Relaxed structures: amorphous SiO2/HfO2 with an oxide layer of 50% Ca and 50% Ge

Each slab has the added oxide between SiO2 below and HfO2 above. Learned potentials melted, quenched and relaxed it. DFT then relaxed only its middle, for up to 12 steps.

A slab (Ca4Ge4Hf24O108Si24), relaxed in r2SCAN:
164
Lattice="10.5 0 0 0 10.5 0 0 0 29" pbc="T T F"
O 10.209 9.089 5.364
O 5.078 9.391 5.429
O 7.659 10.104 5.354
O 9.969 1.146 5.451
O 5.818 1.536 5.469
O 4.571 6.675 5.545
O 2.568 8.235 5.564
O 1.618 2.688 5.714
Si 6.171 0 5.93
O 4.926 4.071 5.916
Si 9.177 10.267 5.884
O 2.42 5.132 5.955
Si 4.148 8.184 6.018
O 7.561 3.459 6.103
Si 1.2 8.951 6.078
O 1.77 10.483 6.09
Si 0.911 1.338 6.22
Si 6.017 2.934 6.308
Si 4.015 5.354 6.333
Si 1.333 4.062 6.549
O 10.188 4.301 6.556
Si 8.727 3.839 7.193
O 0.701 8.116 7.382
O 9.097 10.41 7.524
O 6.209 0.022 7.56
O 4.386 8.223 7.641
O 0.667 1.459 7.82
O 5.759 2.565 7.879
O 4.184 5.686 7.942
O 1.819 3.884 8.07
O 8.077 5.046 8.054
O 8.884 2.545 8.166
Si 9.695 1.157 8.41
Si 5.887 1.155 8.67
Si 4.749 7.035 8.701
O 6.361 6.863 8.911
Si 0.97 7.788 8.917
O 1.385 6.234 9.138
O 2.182 8.805 9.301
Si 1.672 4.669 9.45
Si 7.338 5.632 9.405
O 4.524 0.804 9.48
O 7.042 1.21 9.801
O 9.848 0.741 9.935
O 10.273 8.186 9.918
O 6.299 4.556 10.1
O 4.114 7.39 10.181
O 0.462 4.005 10.305
O 3.028 4.388 10.288
O 8.388 6.007 10.592
Si 2.948 8.428 10.668
Si 4.214 0.662 11.064
Si 6.984 1.274 11.424
O 3.473 9.771 11.387
Si 9.828 0.686 11.539
O 3.371 1.962 11.528
Si 0.178 8.281 11.495
O 1.77 7.827 11.646
Si 3.24 3.584 11.677
Si 6.2 4.212 11.679
O 5.612 0.55 11.9
O 6.917 2.789 11.945
Si 0.348 3.627 11.887
O 8.286 0.566 12.021
O 0.091 9.831 12.023
O 10.48 2.057 12.093
O 4.662 4.141 12.245
Si 8.693 5.894 12.273
O 9.709 7.296 12.285
O 1.86 3.835 12.527
O 9.717 4.596 12.5
O 7.049 5.268 12.559
O 8.5 6.287 13.974
O 8.568 9.415 14.506
Ge 8.906 7.758 14.783
Ca 6.734 5.434 15.044
O 5.312 7.34 15.007
O 10.04 1.628 15.275
O 0.082 7.709 15.317
O 2.863 5.502 15.438
Ca 6.521 9.352 15.598
Ca 0.006 10.068 15.716
O 5.32 3.787 15.814
Ge 3.938 6.847 15.863
O 0.482 4.296 15.995
Ge 9.727 3.072 16.073
Hf 1.045 6.161 16.105
O 6.91 1.025 16.239
O 8.229 4.027 16.19
O 7.861 7.542 16.214
O 2.596 7.944 16.22
Ge 5.929 2.404 16.584
Ca 3.228 4.07 17.324
O 4.474 2.005 17.614
O 4.303 6.482 17.611
O 9.483 2.558 17.841
O 9.358 9.656 17.783
O 9.513 6.068 17.89
O 1.786 2.382 18.015
O 1.647 6.21 17.995
O 6.871 9.505 18.02
O 4.137 9.616 18.014
O 1.57 9.706 18.016
O 6.878 2.716 18.128
O 6.92 6.017 18.106
Hf 8.164 7.772 18.244
Hf 8.106 0.764 18.27
Hf 8.196 4.434 18.308
Hf 2.883 7.976 18.346
Hf 2.928 0.774 18.468
O 4.407 4.288 19.308
Hf 0.41 2.637 19.506
Hf 5.455 6.041 19.495
Hf 0.18 9.617 19.526
Hf 5.44 2.621 19.63
Hf 0.315 6.019 19.558
Hf 5.508 9.533 19.557
O 9.583 0.865 19.682
O 9.597 4.298 19.725
O 9.621 7.859 19.677
O 4.341 7.784 19.791
O 6.881 0.802 19.911
O 4.319 0.871 19.928
O 1.611 0.814 20.047
O 1.555 4.338 20.02
O 6.865 4.325 20.035
O 6.876 7.827 19.958
O 1.621 7.881 19.98
O 0.459 2.582 21.659
O 5.71 2.584 21.663
O 0.464 6.085 21.661
O 5.713 6.082 21.662
O 0.462 9.586 21.661
O 5.713 9.585 21.663
O 2.988 2.584 21.86
O 8.238 2.582 21.858
O 2.991 6.082 21.859
O 8.241 6.083 21.856
O 2.991 9.584 21.859
O 8.239 9.583 21.865
Hf 1.877 0.832 22.144
Hf 7.127 0.833 22.148
Hf 1.877 4.333 22.145
Hf 7.127 4.333 22.145
Hf 1.879 7.833 22.145
Hf 7.128 7.832 22.147
Hf 4.462 2.583 23.25
Hf 9.714 2.582 23.246
Hf 4.465 6.081 23.249
Hf 9.713 6.081 23.246
Hf 4.464 9.583 23.248
Hf 9.717 9.582 23.249
O 0.512 0.834 23.618
O 5.761 0.834 23.62
O 0.509 4.332 23.616
O 5.76 4.332 23.619
O 0.511 7.834 23.617
O 5.761 7.831 23.619
O 3.319 0.833 23.672
O 8.571 0.835 23.674
O 3.318 4.333 23.674
O 8.569 4.333 23.669
O 3.321 7.833 23.671
O 8.57 7.83 23.673

A slab (Ca4Ge4Hf24O108Si24), relaxed in r2SCAN:
164
Lattice="10.5 0 0 0 10.5 0 0 0 29" pbc="T T F"
O 7.376 3.233 5.024
O 6.539 0.26 5.432
Si 7.037 1.801 5.809
O 9.09 5.178 5.924
O 6.461 5.6 5.978
Si 7.638 4.477 6.065
O 8.537 1.467 6.337
O 4.227 7.091 6.438
O 10.352 9.984 6.393
O 5.668 2.308 6.549
O 6.605 8.215 6.496
O 0.634 2.072 6.617
Si 6.073 9.755 6.648
O 10.481 7.232 6.652
Si 5.798 6.813 6.807
O 4.453 9.65 6.785
Si 9.944 0.983 6.923
O 2.06 8.692 6.919
O 3.15 3.108 7.014
O 0.946 4.693 7.026
Si 10.15 5.696 7.049
Si 0.469 8.68 7.169
Si 3.575 8.362 7.255
Si 1.544 3.213 7.355
O 7.687 3.846 7.563
Si 4.573 2.698 7.675
O 6.627 10.364 8.064
O 5.784 6.479 8.414
O 9.738 0.863 8.524
O 9.519 5.755 8.543
O 4.537 1.378 8.631
O 5.279 3.87 8.589
O 3.736 7.984 8.844
O 0.088 8.867 8.751
O 1.504 2.949 8.943
Si 6.876 3.673 8.947
Si 5.978 0.838 9.196
O 7 2.109 9.475
Si 10.486 10.299 9.529
Si 4.953 7.242 9.607
O 1.445 0.443 9.848
O 7.626 4.535 10.056
Si 9.029 5.506 10.07
Si 1.699 2.03 10.294
O 6.132 8.085 10.345
O 5.739 0.081 10.579
O 8.473 6.923 10.601
O 4.215 6.441 10.78
O 9.537 10.131 10.839
O 3.211 2.311 10.858
O 9.968 4.726 11.041
Ca 8.972 2.79 11.374
Si 7.195 7.462 11.402
O 0.658 2.28 11.475
O 4.843 4.272 11.818
Si 5.996 0.515 12.103
Si 4.088 2.882 12.099
Si 4.813 5.848 12.188
Si 8.73 9.939 12.226
O 7.62 0.648 12.31
O 5.425 1.973 12.346
O 6.383 6.377 12.286
O 7.835 8.613 12.354
O 5.217 9.974 13.072
O 9.786 10.066 13.428
O 3.266 2.895 13.466
O 3.996 6.158 13.503
O 9.253 2.59 13.577
Ca 1.054 2.834 13.617
Ge 4.927 9.998 14.78
Ge 8.226 2.445 14.934
Ca 2.469 6.793 14.862
O 1.194 0.776 15.096
O 3.548 8.889 15.081
Ge 10.141 10.24 15.115
O 6.583 2.09 15.167
Ca 4.561 3.012 15.294
O 1.742 4.687 15.316
O 6.519 9.89 15.422
O 0.905 8.911 15.526
O 3.945 0.76 15.555
O 8.342 4.094 15.619
Ge 2.393 10.12 15.794
O 9.262 1.167 15.924
O 8.953 8.952 15.881
O 9.916 6.165 16.38
Si 7.438 9.146 16.505
O 2.618 2.7 16.736
Si 1.635 3.981 16.717
Si 9.281 4.748 16.707
O 6.718 7.758 16.843
O 10.495 3.539 16.983
O 1.855 7.116 17.16
Hf 10.464 7.924 17.203
O 2.497 10.17 17.566
O 10.436 10.028 17.817
O 7.658 10.145 17.833
Hf 10.072 1.502 17.948
O 5.11 2.727 17.912
O 8.295 2.369 18.139
O 8.375 5.013 18.064
O 5.014 0.129 18.245
Hf 3.422 1.513 18.221
O 1.867 4.686 18.179
O 5.226 5.565 18.204
Hf 6.929 6.574 18.443
Hf 6.575 1.448 18.51
O 8.804 7.744 18.532
O 1.408 1.606 18.829
Hf 2.144 6.643 19.047
O 0.706 8.013 19.267
O 3.373 8.157 19.442
Hf 1.446 9.873 19.458
Hf 4.971 4.179 19.61
O 6.552 8.145 19.698
Hf 8.39 9.316 19.661
O 10.055 2.704 19.817
O 3.356 2.886 19.764
Hf 8.421 3.87 19.773
Hf 4.899 9.325 19.763
Hf 1.368 3.596 19.905
O 6.631 2.88 19.973
O 10.089 0.007 20.179
O 3.259 0.197 20.159
O 6.821 0.186 20.181
O 0.032 5.235 20.16
O 3.269 5.4 20.246
O 6.891 5.398 20.208
O 1.531 4.2 21.835
O 5.025 4.201 21.834
O 8.528 4.206 21.829
O 1.525 9.452 21.832
O 5.034 9.453 21.83
O 8.524 9.454 21.833
O 1.527 1.476 22.032
O 5.03 1.477 22.026
O 8.528 1.481 22.017
O 1.53 6.726 22.028
O 5.028 6.728 22.024
O 8.527 6.729 22.025
Hf 3.277 0.364 22.315
Hf 6.78 0.361 22.315
Hf 10.275 0.364 22.316
Hf 3.279 5.611 22.32
Hf 6.777 5.613 22.315
Hf 10.277 5.615 22.315
Hf 1.528 2.949 23.42
Hf 5.03 2.946 23.417
Hf 8.528 2.948 23.412
Hf 1.528 8.198 23.416
Hf 5.029 8.198 23.415
Hf 8.527 8.198 23.416
O 3.279 1.798 23.843
O 6.782 1.797 23.84
O 10.273 1.8 23.843
O 3.277 4.239 23.794
O 6.776 4.238 23.785
O 10.276 4.241 23.787
O 3.279 7.05 23.843
O 6.776 7.047 23.842
O 10.277 7.049 23.841
O 3.278 9.491 23.784
O 6.777 9.49 23.791
O 10.273 9.491 23.788

A slab (Ca4Ge4Hf24O108Si24), relaxed in r2SCAN:
164
Lattice="10.5 0 0 0 10.5 0 0 0 29" pbc="T T F"
O 6.931 1.698 5.288
O 6.355 4.455 5.518
O 7.755 9.486 5.512
O 8.863 3.273 5.637
O 6.727 7.056 5.787
Si 7.271 3.165 5.932
O 9.401 7.14 5.875
Si 6.895 0.259 6.09
O 0.881 2.665 6.125
O 5.298 10.439 6.092
O 4.234 6.1 6.202
Si 8.002 7.991 6.174
Si 5.842 5.8 6.333
O 1.516 6.285 6.341
O 3.029 1.208 6.71
O 3.01 3.944 6.732
Si 10.006 3.238 6.774
Si 2.876 5.554 6.926
Si 10.464 6.344 6.881
Si 2.219 2.569 7.044
O 10.113 4.796 7.22
Si 4.367 0.51 7.295
O 7.133 3.147 7.545
O 7.339 0.576 7.648
O 8.03 8.326 7.758
O 6.109 5.636 7.92
O 9.803 2.257 8.093
O 5.075 1.674 8.198
O 10.271 7.116 8.305
O 4.183 9.731 8.257
Si 6.678 1.872 8.415
O 2.779 5.827 8.525
O 1.797 2.549 8.624
Si 8.895 7.682 8.963
Si 6.418 6.236 9.382
O 8.01 6.449 9.522
O 5.546 7.627 9.52
Si 9.321 1.935 9.556
Si 4.769 9.079 9.632
O 7.717 2.049 9.666
O 9.815 0.47 9.984
Si 2.886 5.286 10.058
Si 1.302 2.971 10.169
O 8.97 8.634 10.249
O 5.761 10.23 10.183
O 3.943 4.083 10.346
O 10.185 2.947 10.445
O 1.485 4.571 10.395
O 6.207 5.087 10.515
O 3.525 8.95 10.647
O 5.695 2.28 10.757
Si 5.35 3.831 11.111
O 3.182 6.44 11.109
Si 9.057 10.032 11.05
Si 6.207 0.807 11.294
O 1.945 2.118 11.423
O 7.741 0.32 11.573
Si 2.92 7.914 11.725
O 1.331 8.156 11.871
O 9.876 9.778 12.407
O 5.542 3.894 12.723
O 5.501 0.745 12.75
Si 0.172 8.466 12.948
O 6.338 8.523 12.934
Si 1.746 2.335 13.052
O 9.753 7.153 13.103
O 3.587 7.999 13.161
O 0.125 2.733 13.256
O 2.534 3.764 13.343
O 8.047 2.512 13.582
Ca 0.04 5.129 13.607
Ca 7.58 6.971 13.746
Ge 6.144 9.981 13.796
O 2.032 1.133 14.084
Ge 6.545 3.334 14.063
Si 9.464 2.344 14.378
O 0.713 8.896 14.427
O 1.729 5.974 14.688
Ge 2.947 4.705 14.821
O 7.017 4.884 14.755
O 7.36 0.04 14.922
Hf 4.283 7.852 14.964
O 4.386 5.664 15.074
O 4.887 9.857 15.127
O 9.92 1.034 15.193
O 5.708 2.401 15.245
O 9.557 3.634 15.361
O 6.224 7.394 15.54
Hf 1.078 0.206 15.682
O 9.705 6.088 15.811
Hf 0.92 7.402 15.992
O 2.56 3.597 16.059
O 2.785 8.16 16.087
Hf 6.134 0.734 16.338
Hf 6.193 5.654 16.489
Si 9.469 4.678 16.616
O 0.539 9.182 16.991
O 1.658 1.373 17.339
O 7.928 4.578 17.344
O 7.479 1.699 17.435
O 4.867 4.325 17.593
O 4.755 1.758 17.7
O 0.134 4.392 17.662
Hf 3.102 2.948 17.828
O 4.881 6.974 17.756
O 7.541 7.01 17.758
O 1.084 6.769 17.868
O 6.127 9.758 18.039
Ge 6.225 8.049 18.252
Hf 6.378 3.082 18.395
Hf 0.957 8.52 18.993
O 2.709 4.606 19.076
O 2.318 9.869 19.345
O 10.15 9.951 19.314
Ca 8.213 0.548 19.36
Hf 0.971 1.01 19.4
Hf 0.755 5.413 19.374
Hf 4.273 5.864 19.423
Ca 4.356 0.26 19.465
O 6.32 4.87 19.549
Hf 8.08 5.889 19.522
O 2.735 2.071 19.75
O 9.934 7.193 19.833
O 6.285 1.961 19.933
O 9.868 2.016 19.91
O 9.486 4.667 19.868
O 2.742 7.141 19.894
O 6.204 7.507 19.925
O 8.013 0.818 21.549
O 4.516 6.074 21.547
O 8.019 6.067 21.548
O 1.015 0.823 21.552
O 4.518 0.824 21.552
O 1.01 6.072 21.55
O 1.016 3.349 21.741
O 4.515 3.35 21.738
O 8.015 3.343 21.744
O 1.016 8.598 21.741
O 4.515 8.6 21.739
O 8.017 8.595 21.741
Hf 2.765 2.233 22.033
Hf 6.264 2.23 22.034
Hf 9.766 2.23 22.033
Hf 2.764 7.484 22.03
Hf 6.264 7.482 22.029
Hf 9.765 7.478 22.034
Hf 1.015 4.816 23.132
Hf 4.516 4.817 23.129
Hf 8.015 4.815 23.132
Hf 1.016 10.065 23.134
Hf 4.516 10.066 23.132
Hf 8.015 10.064 23.132
O 2.766 0.858 23.504
O 6.266 0.857 23.508
O 9.763 0.855 23.504
O 2.764 6.108 23.5
O 6.265 6.109 23.5
O 9.763 6.106 23.509
O 2.766 3.667 23.558
O 6.262 3.668 23.559
O 9.767 3.665 23.559
O 2.767 8.916 23.56
O 6.264 8.916 23.555
O 9.766 8.915 23.56

A slab (Ca4Ge4Hf24O108Si24), relaxed in r2SCAN:
164
Lattice="10.5 0 0 0 10.5 0 0 0 29" pbc="T T F"
O 0.493 5.216 5.286
O 2.573 7.153 5.474
O 10.473 7.84 5.729
O 10.097 2.412 5.889
Si 1.056 6.641 5.911
O 5.292 7.533 5.993
O 3.752 9.564 6.026
O 7.954 8.522 6.139
Si 0.107 3.94 6.278
Si 3.743 7.962 6.326
O 7.368 5.939 6.353
O 5.491 1.182 6.492
Si 6.806 7.455 6.609
O 10.063 10.273 6.616
Si 9.496 8.738 6.681
O 2.925 1.389 6.765
Si 4.159 0.345 6.918
O 8.011 1.134 7.026
Si 9.605 1.288 6.997
O 1.523 3.655 6.982
O 6.892 3.44 7.146
O 9.396 4.462 7.215
Si 6.64 1.864 7.423
Si 7.82 4.749 7.379
O 1.114 6.364 7.503
Si 2.595 2.684 7.655
O 3.295 7.754 7.89
O 3.906 3.559 7.974
O 6.683 7.696 8.221
O 9.544 8.254 8.242
O 5.128 5.672 8.442
O 10.08 1.79 8.492
O 4.412 10.347 8.454
Si 2.109 6.927 8.635
O 7.615 5.301 8.897
O 6.284 1.548 8.989
O 2.072 2.208 9.091
Si 4.027 4.717 9.095
Si 6.416 6.373 9.105
O 0.804 10.162 9.174
O 2.722 5.631 9.38
Si 0.805 1.266 9.46
Si 10.493 8.779 9.476
Si 5.378 0.347 9.66
O 1.239 7.751 9.721
O 4.471 4.12 10.503
O 5.872 9.627 10.51
O 6.26 6.74 10.672
O 4.406 1.116 10.823
O 9.556 8.932 10.782
O 0.868 1.391 11.065
Ca 4.17 9.192 11.902
O 6.843 1.664 11.976
Si 5.206 1.63 12.129
Si 4.353 4.384 12.085
Si 6.203 6.634 12.301
Si 9.287 9.281 12.34
O 3.047 5.239 12.484
Si 0.861 0.789 12.555
O 5.677 5.111 12.607
O 9.842 0.269 12.736
O 4.421 2.885 12.702
O 7.713 9.522 12.678
O 1.754 9.893 12.855
O 7.671 6.646 13.03
O 5.201 7.669 12.985
Si 7.082 0.446 13.083
O 5.373 0.366 13.275
O 10.145 8.283 13.264
O 1.141 1.949 13.601
O 8.116 4.004 13.824
O 2.019 7.37 13.767
Si 2.483 5.807 13.928
Si 1.087 8.704 13.951
O 7.887 1.101 14.333
O 1.282 4.769 14.321
Ge 7.824 5.634 14.458
Ge 1.682 3.122 14.812
Ge 7.584 2.765 14.92
O 3.666 5.722 15.015
O 3.372 2.9 15.066
O 5.881 2.674 15.227
O 0.841 9.36 15.382
O 6.294 5.613 15.454
Ca 4.992 7.742 15.499
Ca 4.867 0.562 15.797
O 8.744 6.107 15.82
O 3.477 9.316 15.791
Ca 9.956 0.734 15.908
Hf 4.707 4.195 15.919
O 6.503 9.441 16.067
O 0.905 2.521 16.219
O 8.416 2.86 16.413
Hf 2.243 9.306 17.279
Hf 7.412 6.017 17.399
O 3.292 0.833 17.52
O 3.598 3.869 17.533
O 3.21 7.201 17.549
O 6.106 4.152 17.631
O 8.489 0.536 17.654
O 5.887 7.433 17.676
O 0.78 0.429 17.751
O 5.953 0.843 17.892
O 0.856 7.623 17.885
Hf 7.156 9.382 17.93
Hf 2.089 2.396 17.999
O 1.174 4.538 17.991
O 8.416 7.677 17.98
Hf 7.337 2.361 18.131
Ge 1.903 6.168 18.375
O 8.542 4.957 18.609
O 3.434 9.318 19.03
Hf 4.58 7.524 19.223
Hf 4.485 0.593 19.271
Hf 9.909 0.566 19.272
Hf 4.706 4.144 19.317
Hf 10.122 4.141 19.34
O 8.859 2.422 19.375
Hf 9.931 7.906 19.351
O 0.81 2.384 19.639
O 3.479 2.385 19.562
O 3.26 5.801 19.551
O 5.885 9.345 19.649
O 8.667 9.507 19.591
O 6.049 2.561 19.778
O 5.851 5.873 19.775
O 0.522 6.036 19.817
O 0.675 9.423 19.836
O 4.775 0.672 21.426
O 10.026 0.669 21.422
O 4.776 4.176 21.429
O 10.027 4.17 21.418
O 4.775 7.672 21.429
O 10.024 7.669 21.419
O 2.055 0.668 21.626
O 7.305 0.668 21.613
O 2.057 4.167 21.623
O 7.306 4.168 21.614
O 2.056 7.67 21.624
O 7.302 7.666 21.62
Hf 0.943 2.418 21.908
Hf 6.191 2.418 21.904
Hf 0.943 5.918 21.904
Hf 6.188 5.916 21.912
Hf 0.942 9.418 21.907
Hf 6.19 9.418 21.906
Hf 3.53 0.668 23.014
Hf 8.776 0.666 23.005
Hf 3.528 4.168 23.015
Hf 8.779 4.166 23.003
Hf 3.528 7.668 23.016
Hf 8.779 7.665 23.005
O 2.383 2.418 23.44
O 4.826 2.421 23.381
O 7.632 2.416 23.427
O 10.074 2.421 23.378
O 2.382 5.919 23.435
O 4.825 5.919 23.39
O 7.633 5.914 23.433
O 10.074 5.916 23.375
O 2.384 9.419 23.439
O 4.827 9.421 23.385
O 7.634 9.419 23.428
O 10.075 9.415 23.379

A slab (Ca4Ge4Hf24O108Si24), relaxed in r2SCAN:
164
Lattice="10.5 0 0 0 10.5 0 0 0 29" pbc="T T F"
O 1.396 0.926 5.268
O 4.021 1.155 5.31
O 2.792 8.955 5.315
O 6.609 2.054 5.463
O 0.823 3.657 5.573
Si 2.76 0.124 5.728
O 9.337 1.757 5.715
O 4.731 3.863 5.838
O 4.261 6.503 5.765
Si 0.438 2.083 5.958
Si 5.057 2.26 5.996
Si 2.963 7.455 6.146
O 1.676 6.366 6.162
O 9.622 5.495 6.375
Si 7.914 2.068 6.468
Si 0.707 5.04 6.512
Si 5.08 5.308 6.563
O 6.716 5.609 6.576
Si 8.201 5.135 7.145
O 8.079 3.522 7.173
O 2.84 0.066 7.347
O 0.707 1.94 7.54
O 5.08 1.998 7.609
O 3.342 8.028 7.623
O 7.493 1.018 7.659
O 5.368 9.921 7.922
O 1.086 4.467 8.024
O 4.499 5.243 8.092
Si 3.788 9.513 8.116
Si 6.01 0.874 8.338
O 8.447 5.785 8.602
Si 0.792 3.009 8.743
O 10.039 2.502 9.675
Si 4.616 5.497 9.715
O 3.534 9.608 9.679
O 2.04 2.842 9.759
O 6.076 1.075 9.928
O 9.911 7.699 9.873
Si 8.684 6.623 9.955
O 4.157 7.038 10.009
O 0.121 10.31 10.165
O 5.977 4.963 10.301
O 7.418 7.612 10.25
Si 3.361 8.297 10.6
Si 10.004 1.236 10.722
O 3.516 4.696 10.734
O 1.757 8.093 10.691
Si 0.289 8.781 10.713
O 8.462 0.988 11.063
Si 2.248 3.762 11.078
O 8.917 5.596 11.207
Si 6.887 0.777 11.304
O 0.874 4.506 11.49
Si 6.959 8.124 11.695
O 6.699 9.709 11.753
O 3.994 8.75 12.003
O 0.285 1.696 12.078
Ca 5.538 3.832 12.075
O 2.386 0.213 12.284
O 2.686 2.823 12.338
O 5.775 7.151 12.317
O 10.363 8.856 12.301
Ge 10.066 5.171 12.445
O 6.346 1.723 12.473
Si 1.714 1.569 12.846
O 7.982 7.666 12.949
Si 3.213 9.59 13.114
O 0.409 6.451 13.257
Si 0.568 8.033 13.501
Si 6.709 6.829 13.607
O 6.8 5.199 13.677
O 2.116 8.503 13.671
O 9.321 4.206 13.752
O 4.146 10.297 14.222
O 1.666 1.515 14.443
Ca 6.507 0.716 14.556
Ge 7.889 4.322 14.84
O 6.302 7.548 14.967
O 0.101 8.285 15.068
O 6.878 2.965 15.285
O 8.54 0.421 15.616
Hf 3.16 0.953 15.752
O 3.606 2.918 15.803
O 2.245 6.79 15.826
Si 1.408 8.179 16.097
O 7.913 5.472 16.184
O 2.304 9.504 16.227
O 4.969 5.209 16.273
O 5.149 0.94 16.657
O 9.399 3.151 16.841
Ge 3.47 6.016 16.806
Hf 6.277 6.808 16.811
Ge 8.861 1.478 16.942
Hf 5.283 3.074 16.917
Ca 1.351 3.355 17.017
Ca 9.077 9.147 17.064
O 2.215 1.263 17.435
O 0.656 8.27 17.554
O 6.87 8.621 17.597
O 4.377 7.256 17.674
O 10.193 0.727 17.933
O 2.648 4.998 17.879
O 7.479 0.946 18.01
O 10.358 5.675 18.038
O 6.903 3.486 18.217
Hf 8.631 4.721 18.288
Hf 1.816 10.007 18.401
Hf 5.654 10.182 18.382
O 7.132 6.159 18.477
O 3.767 9.662 18.578
O 4.388 3.11 18.665
O 9.185 8.421 19.294
O 1.465 3.21 19.38
Hf 0.259 6.996 19.491
O 9.031 3.28 19.637
Hf 7.288 2.092 19.732
Hf 3.181 4.218 19.73
O 1.924 8.29 19.669
Hf 0.053 1.859 19.77
Hf 7.495 7.599 19.782
Hf 3.86 7.671 19.782
O 5.669 8.566 19.887
O 5.703 0.795 20.006
O 1.508 0.492 20.128
O 4.71 5.812 20.088
O 1.858 5.816 20.242
O 8.88 6.001 20.194
O 8.776 0.819 20.28
O 0.05 1.949 21.822
O 3.56 1.949 21.824
O 7.05 1.95 21.825
O 0.054 7.201 21.822
O 3.558 7.198 21.823
O 7.052 7.2 21.823
O 0.054 4.67 22.011
O 3.556 4.668 22.013
O 7.059 4.67 22.015
O 0.05 9.921 22.025
O 3.554 9.92 22.022
O 7.048 9.919 22.024
Hf 1.802 0.531 22.306
Hf 5.302 0.536 22.311
Hf 8.799 0.533 22.308
Hf 1.806 5.783 22.3
Hf 5.307 5.786 22.3
Hf 8.806 5.784 22.301
Hf 0.052 3.197 23.405
Hf 3.554 3.197 23.407
Hf 7.054 3.198 23.409
Hf 0.051 8.443 23.411
Hf 3.553 8.444 23.411
Hf 7.049 8.444 23.412
O 1.802 1.898 23.778
O 5.303 1.901 23.788
O 8.8 1.898 23.781
O 1.803 4.339 23.825
O 5.305 4.344 23.826
O 8.807 4.342 23.831
O 1.802 7.144 23.778
O 5.303 7.146 23.782
O 8.803 7.146 23.78
O 1.802 9.587 23.834
O 5.299 9.591 23.84
O 8.798 9.588 23.836

A slab (Ca4Ge4Hf24O108Si24), relaxed in r2SCAN:
164
Lattice="10.5 0 0 0 10.5 0 0 0 29" pbc="T T F"
O 1.267 0.123 5.299
O 0.49 7.967 5.404
O 6.557 0.323 5.494
O 2.345 2.781 5.471
O 9.202 10.196 5.54
O 3.813 0.568 5.611
O 9.549 5.747 5.792
Si 2.338 1.19 5.928
O 5.148 8.707 5.9
Si 0.176 9.542 5.871
O 1.743 5.409 5.956
O 7.135 4.186 6.117
O 4.388 4.452 6.184
Si 0.481 6.482 6.189
O 7.004 6.656 6.213
Si 5.132 10.328 6.156
Si 2.765 4.144 6.326
Si 7.849 10.387 6.424
Si 8.097 5.47 6.493
Si 6.256 7.944 6.831
Si 5.749 4.013 7.008
O 7.51 8.94 7.095
O 1.971 1.234 7.512
O 0.181 9.492 7.485
O 5.652 2.505 7.562
O 7.8 0.941 7.686
O 5.297 0.058 7.782
O 0.517 6.892 7.763
O 2.685 3.723 7.896
O 8.501 5.274 8.068
O 5.387 7.601 8.162
Si 6.307 1.23 8.333
O 5.978 4.854 8.398
Si 2.272 2.344 8.642
Si 0.326 8.301 8.554
O 9.124 2.902 8.994
Si 5.734 6.337 9.178
Si 9.021 4.494 9.343
O 9.472 8.277 9.415
O 3.364 1.615 9.639
O 0.991 2.374 9.619
O 1.55 8.511 9.613
O 0.009 5.09 9.669
O 9.731 0.345 9.76
O 6.352 1.624 9.895
Si 9.977 1.919 9.963
O 7.037 6.884 10.014
O 4.529 6.305 10.271
Si 9.357 9.471 10.512
O 8.059 4.512 10.669
O 7.843 9.354 11.035
Si 3.175 0.968 11.144
O 2.25 4.673 11.082
Si 0.717 5.303 11.108
Si 5.735 2.16 11.306
Si 7.161 7.886 11.315
Si 1.584 8.56 11.259
O 4.672 3.472 11.424
O 9.568 2.149 11.525
O 2.313 10.152 11.502
O 0.788 6.867 11.62
Si 4.422 7.126 11.699
O 5.631 8.23 11.735
O 10.466 9.113 11.681
O 4.72 0.92 11.755
O 2.978 7.868 11.884
O 2.463 2.142 12.027
Si 3.116 3.625 11.967
Ge 8.702 3.587 12.058
O 10.218 4.657 12.19
O 6.927 2.702 12.266
O 8.082 7.192 12.459
O 4.612 6.186 12.976
Hf 9.955 7.397 13.368
O 3.093 4.141 13.5
Ca 6.124 4.636 13.508
O 8.488 4.064 13.788
O 1.058 8.396 13.896
Ca 2.506 6.484 14.206
Ca 2.824 10.062 14.246
O 0.172 5.8 14.401
O 0.46 3.147 14.687
Si 9.883 4.396 14.691
Ge 3.426 3.549 15.124
O 9.271 8.191 15.107
O 0.95 0.234 15.299
O 3.178 1.882 15.39
O 5.079 4.144 15.469
Ge 0.471 1.809 15.85
O 2.499 8.157 15.77
O 2.661 4.835 16.049
O 9.211 4.591 16.125
O 5.053 7.119 16.136
Hf 0.546 8.755 16.108
O 4.218 10.186 16.116
O 9.299 1.675 16.28
Ca 7.379 8.043 16.371
Hf 4.369 5.505 16.979
O 1.441 2.241 17.325
Hf 3.813 8.564 17.273
Hf 3.4 1.062 17.396
O 0.389 7.272 17.498
O 7.22 10.033 17.543
O 2.066 9.852 17.639
O 7.797 6.15 17.71
Ge 8.686 4.61 17.768
O 9.965 9.854 17.781
Hf 8.627 0.94 17.947
O 7.739 3.078 17.898
O 3.058 6.655 18.029
O 4.685 2.369 18.148
O 5.451 7.913 18.491
O 10.175 4.557 18.712
O 5.305 4.948 18.661
O 4.357 10.173 18.662
Hf 1.326 6.461 18.993
Hf 6.188 3.093 19.221
Hf 6.19 9.759 19.233
Hf 0.886 10.108 19.231
O 10.038 1.399 19.349
Hf 0.924 2.954 19.256
Hf 6.605 6.473 19.325
O 7.131 1.177 19.639
O 2.143 1.24 19.659
O 2.072 4.59 19.705
O 7.488 4.669 19.843
O 7.529 8.24 19.822
O 1.748 8.27 19.78
O 0.915 2.956 21.388
O 6.162 2.962 21.394
O 0.907 6.46 21.392
O 6.159 6.456 21.379
O 0.909 9.95 21.394
O 6.162 9.951 21.387
O 3.44 2.954 21.587
O 8.688 2.958 21.582
O 3.433 6.455 21.58
O 8.686 6.458 21.591
O 3.437 9.954 21.582
O 8.687 9.959 21.595
Hf 2.324 1.204 21.873
Hf 7.575 1.208 21.878
Hf 2.323 4.705 21.871
Hf 7.572 4.708 21.872
Hf 2.319 8.205 21.876
Hf 7.574 8.207 21.872
Hf 4.908 2.955 22.976
Hf 10.159 2.958 22.971
Hf 4.91 6.455 22.964
Hf 10.157 6.457 22.979
Hf 4.908 9.952 22.969
Hf 10.16 9.956 22.981
O 0.953 1.207 23.344
O 6.201 1.205 23.345
O 0.952 4.708 23.344
O 6.202 4.712 23.344
O 6.201 8.202 23.34
O 3.761 1.203 23.4
O 9.013 1.214 23.405
O 3.761 4.707 23.397
O 9.01 4.706 23.401
O 0.951 8.207 23.354
O 3.761 8.205 23.396
O 9.009 8.208 23.406
